Relaxed surfaces of Ca2CrO4 (Pbam)

Miller indices refer to the conventional cell with roughly a = 5.7 Å, b = 9.3 Å, c = 3.1 Å. A slab's termination, or an adsorbate's site, needn't be the most stable one. Unless it was free, the lattice is the bulk crystal's, which may come from another functional.

A (101) slab (16 Ca, 8 Cr and 32 O atoms, net moment 16 μB), relaxed in r2SCAN:
56
Lattice="6.4746 0 0 0 9.2637 0 0 0 26.1724" pbc="T T F"
O 1.245 3.235 7.87
Ca 4.593 5.985 8.136
O 2.32 6.239 8.315
Ca 5.478 2.66 8.46
O 3.708 4.1 8.593
Cr 1.889 4.55 8.696
O 3.718 1.369 9.072
O 0.044 5.237 9.096
O 6.177 0.419 9.205
Ca 0.689 7.583 9.404
O 4.798 7.522 9.723
Ca 1.565 1.548 9.761
Cr 4.439 0.032 9.941
O 1.998 4.272 10.448
O 2.492 8.746 10.535
O 6.107 2.961 10.579
Ca 3.082 6.46 10.906
Ca 3.91 3.111 11.107
Cr 0.171 4.714 11.104
O 0.843 6.485 11.391
O 4.62 0.433 11.671
O 4.856 5.194 11.829
O 2.144 1.785 11.943
Ca 5.575 7.574 12.291
Cr 2.706 0.025 12.438
Ca 6.386 1.755 12.521
O 3.351 7.55 12.857
O 0.495 4.24 12.952
O 0.917 8.872 13.22
O 4.536 2.918 13.315
Cr 5.181 4.657 13.734
Ca 1.501 6.386 13.651
Ca 2.311 2.942 13.881
O 5.742 6.417 14.229
O 3.03 0.562 14.344
O 3.266 5.065 14.501
O 0.569 1.853 14.781
Cr 1.241 0.082 15.069
Ca 3.976 7.743 15.065
Ca 4.804 1.828 15.267
O 5.394 4.114 15.637
O 1.779 7.592 15.593
O 5.888 8.904 15.724
Cr 3.448 4.664 16.231
O 3.088 2.89 16.45
Ca 6.321 6.179 16.412
Ca 0.723 2.951 16.768
O 1.709 5.051 16.967
O 1.368 0.606 17.077
O 4.168 6 17.101
Cr 5.997 9.182 17.476
O 4.178 8.732 17.58
Ca 2.408 7.291 17.712
O 5.567 1.607 17.857
Ca 3.294 1.353 18.036
O 0.167 7.866 18.302

A (111) slab (16 Ca, 8 Cr and 32 O atoms, net moment 16 μB), relaxed in r2SCAN:
56
Lattice="6.4746 0 0 1.5091 9.6597 0 0 0 24.6623" pbc="T T F"
O 1.268 2.47 7.575
Ca 2.025 7.193 7.653
Ca 5.45 1.85 8.041
O 6.304 6.818 7.968
O 7.632 9.115 8.073
O 3.695 0.389 8.292
O 3.727 3.246 8.493
Cr 1.938 3.476 8.725
Ca 4.665 5.347 8.691
Cr 5.868 8.446 8.652
O 2.266 5.255 8.816
Ca 1.533 0.343 8.947
O 3.918 7.728 8.949
O 6.545 3.93 9.421
O 6.116 1.379 10.135
O 2.043 2.665 10.315
Ca 7.096 6.067 10.335
O 6.075 8.307 10.413
Ca 3.913 1.312 10.673
O 4.874 5.891 10.855
Cr 4.172 7.678 11.03
Cr 6.675 2.903 11.084
O 3.626 9.521 11.08
Ca 3.11 4.604 11.406
O 2.409 7.025 11.612
Ca 7.88 9.271 11.621
O 4.876 3.106 11.943
O 0.861 4.471 11.932
O 4.543 0.534 12.73
O 0.527 1.9 12.719
Ca 5.507 5.394 13.041
O 4.503 7.64 13.05
Ca 2.293 0.402 13.256
Cr 5.204 2.103 13.579
O 3.287 5.144 13.583
Cr 2.741 6.987 13.632
O 2.039 8.774 13.807
Ca 1.49 3.694 13.989
O 7.312 6.358 14.25
O 3.361 2.34 14.348
Ca 6.291 8.598 14.327
O 5.762 3.626 14.527
O 5.334 1.075 15.242
Ca 3.871 4.662 15.715
O 2.995 6.937 15.713
O 4.647 9.41 15.847
Cr 3.466 1.529 15.937
Cr 1.045 6.219 16.011
Ca 2.247 9.318 15.971
O 1.677 1.76 16.169
O 1.709 4.616 16.37
Ca 6.428 3.155 16.622
O 5.755 5.55 16.589
O 7.084 7.847 16.695
Ca 4.888 7.472 17.009
O 4.136 2.536 17.088

A (011) slab (16 Ca, 8 Cr and 32 O atoms, net moment 16 μB), relaxed in r2SCAN:
56
Lattice="5.67 0 0 0 9.7769 0 0 0 26.4849" pbc="T T F"
O 2.193 2.622 7.389
Ca 2.327 7.473 7.471
O 4.241 8.488 7.976
O 1.279 9.39 8.171
O 3.289 5.507 8.272
Ca 3.263 0.733 8.44
Cr 2.827 3.812 8.468
Ca 0.55 1.847 8.837
O 0.798 6.877 8.919
O 4.256 3.001 9.137
Cr 5.539 8.44 9.16
O 1.586 3.857 9.784
Ca 5.214 5.207 9.828
O 5.037 0.253 9.993
O 2.206 1.361 10.412
Ca 2.395 6.292 10.456
O 4.473 7.409 10.718
Cr 2.729 2.877 11.314
O 1.341 8.244 11.329
O 3.553 4.511 11.475
Ca 3.349 9.424 11.499
Ca 0.451 0.805 11.948
O 0.652 5.67 11.88
Cr 0.114 7.397 12.279
O 4.037 1.965 12.415
O 1.554 2.881 12.642
Ca 5.162 3.992 12.992
O 4.945 8.864 13.031
O 2.11 0.305 13.454
Ca 2.327 5.176 13.493
O 4.389 6.288 13.843
O 1.202 7.204 14.07
Cr 2.949 1.771 14.206
Ca 3.286 8.363 14.537
O 3.487 3.499 14.605
O 0.718 4.658 15.01
Ca 0.514 9.522 14.986
O 4.176 0.925 15.156
Cr 5.564 6.292 15.171
O 1.638 1.76 15.767
Ca 5.23 2.877 16.029
O 5.041 7.807 16.073
O 2.202 8.916 16.492
Ca 2.379 3.962 16.657
O 4.421 5.312 16.701
Cr 2.704 0.729 17.325
O 1.421 6.168 17.348
O 3.633 2.292 17.566
Ca 3.385 7.322 17.648
Cr 5.662 5.356 18.017
Ca 0.428 8.435 18.045
O 0.454 3.662 18.213
O 4.114 9.556 18.314
O 1.406 0.681 18.509
Ca 5.162 1.696 19.014
O 5.028 6.547 19.096

A (001) slab (16 Ca, 8 Cr and 32 O atoms, net moment 16 μB), relaxed in r2SCAN:
56
Lattice="5.67 0 0 0 9.2637 0 0 0 27.5232" pbc="T T F"
O 2.321 3.173 7.284
O 3.349 6.091 7.284
Cr 2.835 4.632 7.946
Ca 3.325 1.543 8.905
Ca 0.56 2.83 8.924
O 4.199 4.145 8.913
O 1.471 5.119 8.913
Ca 5.11 6.433 8.924
Ca 2.345 7.721 8.905
O 1.352 0.549 9.123
O 4.318 8.715 9.123
Cr 0 0 10.463
O 4.939 1.807 10.473
O 2.174 3.009 10.523
O 3.496 6.255 10.523
O 0.731 7.457 10.473
Cr 2.835 4.632 11.01
O 1.205 0.467 12.128
Ca 3.302 1.655 12.133
Ca 2.368 7.609 12.133
O 4.465 8.796 12.128
Ca 0.446 2.898 12.161
Ca 5.224 6.366 12.161
O 4.064 4.173 12.251
O 1.606 5.091 12.251
Cr 0 0 13.533
O 4.951 1.734 13.753
O 2.116 2.897 13.77
O 3.554 6.366 13.77
O 0.719 7.529 13.753
Cr 2.835 4.632 13.99
O 1.229 0.459 15.272
O 4.441 8.805 15.272
Ca 3.281 1.734 15.362
Ca 0.467 2.977 15.391
O 4.04 4.164 15.395
O 1.63 5.099 15.395
Ca 5.203 6.287 15.391
Ca 2.389 7.53 15.362
Cr 0 0 16.513
O 5.009 1.623 17
O 0.661 7.64 17
O 2.104 2.825 17.051
Cr 2.835 4.632 17.061
O 3.566 6.438 17.051
O 4.187 4.083 18.4
O 1.483 5.18 18.4
O 1.364 0.487 18.61
Ca 3.395 1.802 18.599
Ca 0.49 3.089 18.619
Ca 5.18 6.175 18.619
Ca 2.275 7.462 18.599
O 4.306 8.776 18.61
Cr 0 0 19.578
O 5.156 1.459 20.239
O 0.514 7.805 20.239
